Relaxed surfaces of BiY3S6 (C2/m)

Miller indices refer to the conventional cell with roughly a = 6.9 Å, b = 12.0 Å, c = 12.3 Å, beta = 100.8°. A slab's termination, or an adsorbate's site, needn't be the most stable one. Unless it was free, the lattice is the bulk crystal's, which may come from another functional.

A (001) slab (2 Bi, 12 S and 6 Y atoms), relaxed in r2SCAN+rVV10:
20
Lattice="6.9576 0 0 -3.4789 6.0254 0 0 0 24.6246" pbc="T T F"
S 3.479 2.008 7.646
S 0 4.017 7.646
S 0 0 7.676
Y 2.323 0 8.869
Y -1.162 2.012 8.869
Y 2.317 4.013 8.869
S 4.539 0 10.646
S 1.209 2.095 10.646
S -2.27 3.931 10.646
Bi 3.479 2.009 12.312
Bi 0 4.017 12.312
S 2.419 0 13.979
S -1.209 2.095 13.979
S 2.269 3.931 13.979
Y 4.634 0 15.755
Y 1.162 2.012 15.755
Y -2.317 4.013 15.755
S 0 0 16.949
S 3.479 2.009 16.978
S 0 4.017 16.978

A (001) slab (4 Bi, 24 S and 12 Y atoms), relaxed in r2SCAN+rVV10 with the first 22 atoms held:
40
Lattice="6.9576 0 0 -3.4789 6.0254 0 0 0 37.0418" pbc="T T F"
Bi 3.479 2.008 12.312
Bi 0 4.017 12.312
S 2.417 0 13.978
S -1.209 2.093 13.978
S 2.27 3.932 13.978
Y 4.635 0 15.751
Y 1.161 2.011 15.752
Y -2.317 4.014 15.751
S 0 0 16.948
S 3.479 2.009 16.975
S 0 4.017 16.975
S 2.319 0 20.067
S -1.159 2.008 20.067
S 2.319 4.017 20.093
Y 4.637 0.003 21.29
Y 1.158 2.006 21.29
Y -2.316 4.017 21.29
S 0.049 0.085 23.064
S 3.528 1.923 23.064
S -0.098 4.017 23.064
Bi 2.319 0 24.729
Bi -1.16 2.008 24.729
S 3.479 2.008 7.646
S 0 4.017 7.646
S 0 0 7.676
Y 2.323 0 8.869
Y -1.162 2.012 8.869
Y 2.317 4.013 8.869
S 4.539 0 10.646
S 1.209 2.095 10.646
S -2.27 3.931 10.646
S 4.589 0.086 26.396
S 1.11 1.922 26.396
S -2.22 4.017 26.396
Y 0.002 0.004 28.172
Y 3.481 2.005 28.172
Y -0.004 4.017 28.172
S 2.319 0 29.395
S -1.159 2.009 29.395
S 2.319 4.017 29.366
